Relaxed structures: In0.6875Al0.3125As/In0.4375Ga0.5625As on InP(001)

Each layer is strained to the substrate's lattice, and an alloy is one quasirandom cell.

A superlattice of the two layers (Al6As48Ga14In28), relaxed in r2SCAN:
96
Lattice="8.3226 0 0 0 8.3226 0 0 0 35.4517" pbc="T T T"
In 4.172 4.177 0.73
In 8.313 4.18 0.675
In 8.312 8.307 0.743
Al 4.174 8.311 0.757
As 2.189 0.003 2.206
As 2.067 4.156 2.248
As 6.135 8.314 2.224
As 6.258 4.163 2.263
In 2.117 2.078 3.818
In 6.21 2.078 3.817
In 2.12 6.242 3.805
In 6.212 6.241 3.804
As 0.001 2.071 5.344
As 8.317 6.251 5.312
As 4.177 6.137 5.424
As 4.164 2.183 5.454
Al 4.18 4.177 6.898
In 8.302 4.178 6.896
In 4.184 8.307 6.886
In 8.298 8.306 6.893
As 2.189 4.263 8.333
As 6.132 4.162 8.423
As 2.08 8.221 8.406
As 6.241 0.001 8.497
In 2.113 2.092 9.809
Al 6.213 2.088 9.812
Al 2.112 6.233 9.807
Al 6.216 6.236 9.809
As 0.003 6.213 11.11
As 8.224 2.108 11.2
As 4.164 6.333 11.204
As 4.265 1.988 11.294
In 4.179 4.182 12.718
Al 4.179 8.302 12.702
In 8.309 8.3 12.711
In 8.307 4.185 12.768
As 2.198 8.321 14.15
As 6.127 8.309 14.18
As 2.107 4.16 14.284
As 6.217 4.167 14.317
In 2.148 2.041 15.802
In 6.175 2.038 15.815
In 2.154 6.278 15.8
In 6.18 6.279 15.812
As 0.004 2.05 17.279
As 0.001 6.271 17.259
As 4.157 2.056 17.501
As 4.174 6.262 17.482
Ga 4.169 4.171 18.822
In 8.303 4.172 18.792
Ga 4.171 8.307 18.886
In 8.306 8.309 18.855
As 2.174 4.241 20.233
As 6.137 4.157 20.296
As 2.165 8.24 20.3
As 6.151 0.005 20.359
In 2.122 2.103 21.742
Ga 6.184 2.105 21.701
Ga 2.13 6.216 21.682
Ga 6.192 6.219 21.68
As 8.319 6.154 22.978
As 8.199 2.177 23.103
As 4.166 6.236 23.107
As 4.274 2.08 23.232
Ga 4.191 4.197 24.512
Ga 8.275 4.205 24.491
Ga 4.201 8.282 24.521
In 8.283 8.287 24.516
As 2.082 4.165 25.797
As 2.189 0.003 25.899
As 6.223 4.269 25.919
As 6.132 8.219 26.02
In 2.148 2.116 27.427
In 6.189 2.112 27.434
In 2.137 6.213 27.422
Ga 6.186 6.214 27.425
As 8.216 6.222 28.776
As 0.008 2.1 28.901
As 4.271 6.212 28.978
As 4.169 2.105 29.102
Ga 4.203 4.199 30.435
In 8.282 4.205 30.428
Ga 4.205 8.282 30.376
In 8.284 8.28 30.36
As 2.187 4.28 31.828
As 2.178 8.205 31.753
As 6.148 8.318 31.883
As 6.135 4.165 31.957
In 2.134 2.053 33.219
Ga 6.18 2.052 33.28
Ga 2.142 6.273 33.254
Ga 6.188 6.27 33.283
As 0.01 6.266 34.546
As 8.236 2.061 34.61
As 4.157 6.349 34.709
As 4.24 1.975 34.774
